Relaxed surfaces of KNb3Mo2O14 (R-3m)

Miller indices refer to the conventional cell with roughly a = 7.4 Å, c = 21.1 Å. A slab's termination, or an adsorbate's site, needn't be the most stable one. Unless it was free, the lattice is the bulk crystal's, which may come from another functional.

A (0001) slab (2 K, 4 Mo, 6 Nb and 28 O atoms), relaxed in r2SCAN with the first 24 atoms held:
40
Lattice="7.4846 0 0 -3.7423 6.4818 0 0 0 31.4052" pbc="T T F"
Nb 1.871 1.08 12.151
Nb 5.613 1.08 12.151
K 0 4.321 12.151
Nb 3.742 4.321 12.151
O 0 1.576 12.397
O -2.377 5.694 12.397
O 2.377 5.694 12.397
O 2.296 1.325 14.163
O 5.189 1.325 14.163
O 3.742 3.831 14.163
Mo 3.742 2.161 14.821
O 0 4.321 14.884
O 3.742 2.161 16.521
Mo 0 4.321 16.584
O 0 2.651 17.242
O -1.447 5.157 17.242
O 1.447 5.157 17.242
O 1.365 0.788 19.008
O 6.12 0.788 19.008
O 3.742 4.906 19.008
Nb 0 2.161 19.255
K 3.742 2.161 19.255
Nb -1.871 5.402 19.255
Nb 1.871 5.402 19.255
O 0 0 7.808
Mo 0 0 9.488
O 1.455 0.84 10.151
O 6.03 0.84 10.151
O 3.742 4.802 10.151
O 3.742 0.577 11.904
O 2.371 2.952 11.904
O 5.114 2.952 11.904
O -1.371 3.529 19.501
O 1.371 3.529 19.501
O 0 5.905 19.501
O 0 1.68 21.254
O -2.288 5.642 21.254
O 2.288 5.642 21.254
Mo 0 0 21.917
O 0 0 23.597
